Relaxed surfaces of SbTe2NiMg3 (R3m)

Miller indices refer to the conventional cell with roughly a = 4.2 Å, c = 30.8 Å. A slab's termination, or an adsorbate's site, needn't be the most stable one. Unless it was free, the lattice is the bulk crystal's, which may come from another functional.

A (10-17) slab (9 Mg, 3 Ni, 3 Sb and 6 Te atoms), relaxed in RPBE with the first 7 atoms held:
21
Lattice="4.3113 0 0 -2.1556 13.6858 0 0 0 22.2107" pbc="T T F"
Sb 2.156 2.361 10.039
Ni 0 3.806 10.461
Mg 2.156 5.357 10.794
Te 2.156 12.512 11.344
Mg 0 10.404 11.47
Te 2.156 8.28 11.609
Mg 0 1.734 12.171
Sb 0 0.342 7.041
Ni 2.156 1.306 7.765
Mg 0 3.063 7.949
Te 0 10.003 8.456
Te 0 5.872 8.648
Mg 2.156 8.163 8.698
Mg 0 12.818 9.199
Sb 0 4.861 13
Ni 2.156 6.217 13.181
Mg 0 7.889 13.583
Mg 2.156 12.33 14.169
Te 2.156 0.964 14.294
Mg 2.156 3.684 14.382
Te 0 10.526 14.632

A (10-17) slab (9 Mg, 3 Ni, 3 Sb and 6 Te atoms), relaxed in RPBE with the first 13 atoms held:
21
Lattice="4.3113 0 0 -2.1556 13.6858 0 0 0 22.2107" pbc="T T F"
Sb 0 0.342 5.791
Ni 2.156 1.306 6.515
Mg 0 3.063 6.699
Te 0 10.003 7.206
Te 0 5.872 7.398
Mg 2.156 8.163 7.448
Mg 0 12.818 7.949
Sb 2.156 2.361 8.789
Ni 0 3.806 9.211
Mg 2.156 5.357 9.544
Te 2.156 12.512 10.094
Mg 0 10.404 10.22
Te 2.156 8.28 10.359
Mg 0 1.622 11.029
Sb 0 4.832 11.743
Ni 2.156 6.198 11.935
Mg 0 7.853 12.323
Mg 2.156 12.265 12.923
Te 2.156 0.934 13.099
Mg 2.156 3.672 13.131
Te 0 10.489 13.394

A (10-17) slab (9 Mg, 3 Ni, 3 Sb and 6 Te atoms), relaxed in RPBE with the first 12 atoms held:
21
Lattice="4.3113 0 0 -2.1556 13.6858 0 0 0 22.2107" pbc="T T F"
Te 0 10.526 6.329
Mg 2.156 3.684 6.579
Te 2.156 0.964 6.667
Mg 2.156 12.33 6.791
Mg 0 7.889 7.378
Ni 2.156 6.217 7.78
Sb 0 4.861 7.961
Mg 0 1.734 8.789
Te 2.156 8.28 9.351
Mg 0 10.404 9.491
Te 2.156 12.512 9.617
Mg 2.156 5.357 10.167
Ni 0 3.852 10.369
Sb 2.156 2.389 10.882
Mg 0 12.834 11.752
Te 0 5.898 12.287
Mg 2.156 8.178 12.261
Te 0 10.02 12.502
Mg 0 3.103 12.933
Ni 2.156 1.344 13.16
Sb 0 0.389 13.889

A (10-17) slab with H added as an adsorbate (1 H, 18 Mg, 6 Ni, 6 Sb and 12 Te atoms), relaxed in RPBE with the first 26 atoms held:
43
Lattice="8.6226 0 0 -2.1556 13.6858 0 0 0 22.2107" pbc="T T F"
Sb 0 0.342 5.791
Sb 4.311 0.342 5.791
Ni 2.156 1.306 6.515
Ni 6.467 1.306 6.515
Mg 0 3.063 6.699
Mg 4.311 3.063 6.699
Te 0 10.003 7.206
Te 4.311 10.003 7.206
Te 0 5.872 7.398
Te 4.311 5.872 7.398
Mg 2.156 8.163 7.448
Mg 6.467 8.163 7.448
Mg 0 12.818 7.949
Mg 4.311 12.818 7.949
Sb 2.156 2.361 8.789
Sb 6.467 2.361 8.789
Ni 0 3.806 9.211
Ni 4.311 3.806 9.211
Mg 2.156 5.357 9.544
Mg 6.467 5.357 9.544
Te 2.156 12.512 10.094
Te 6.467 12.512 10.094
Mg 0 10.404 10.22
Mg 4.311 10.404 10.22
Te 2.156 8.28 10.359
Te 6.467 8.28 10.359
Mg 0.015 1.645 11.052
Mg 4.297 1.643 11.054
Sb -0.005 4.831 11.681
Sb 4.314 4.833 11.687
Ni 6.47 6.232 11.915
Ni 2.158 6.202 12.161
Mg 0.174 7.847 12.496
Mg 4.157 7.846 12.47
Mg 2.164 12.285 12.936
Mg 6.46 12.291 12.926
Te 2.154 1.016 13.103
Te 6.467 0.953 13.108
Mg 6.468 3.691 13.1
Mg 2.152 3.772 13.212
Te -0.003 10.542 13.403
Te 4.316 10.522 13.405
H 2.084 7.083 13.467

A (10-17) slab with H added as an adsorbate (1 H, 18 Mg, 6 Ni, 6 Sb and 12 Te atoms), relaxed in RPBE with the first 24 atoms held:
43
Lattice="8.6226 0 0 -2.1556 13.6858 0 0 0 22.2107" pbc="T T F"
Te 0 10.526 6.329
Te 4.311 10.526 6.329
Mg 2.156 3.684 6.579
Mg 6.467 3.684 6.579
Te 2.156 0.964 6.667
Te 6.467 0.964 6.667
Mg 2.156 12.33 6.791
Mg 6.467 12.33 6.791
Mg 0 7.889 7.378
Mg 4.311 7.889 7.378
Ni 2.156 6.217 7.78
Ni 6.467 6.217 7.78
Sb 0 4.861 7.961
Sb 4.311 4.861 7.961
Mg 0 1.734 8.789
Mg 4.311 1.734 8.789
Te 2.156 8.28 9.351
Te 6.467 8.28 9.351
Mg 0 10.404 9.491
Mg 4.311 10.404 9.491
Te 2.156 12.512 9.617
Te 6.467 12.512 9.617
Mg 2.156 5.357 10.167
Mg 6.467 5.357 10.167
Ni 0.009 3.846 10.379
Ni 4.302 3.843 10.377
Sb 2.154 2.389 10.793
Sb 6.468 2.427 10.899
Mg 4.312 12.78 11.779
Mg -0.001 12.865 11.76
Te -0.001 5.886 12.292
Te 4.313 5.874 12.281
Mg 2.139 8.154 12.266
Mg 6.485 8.163 12.265
Te 0.002 10.032 12.497
Te 4.31 9.975 12.505
Mg 0.049 3.077 12.962
Mg 4.263 3.077 12.963
Ni 6.467 1.31 13.146
Ni 2.156 1.487 13.214
H 2.157 2.95 13.705
Sb 0.004 0.292 13.801
Sb 4.308 0.292 13.801
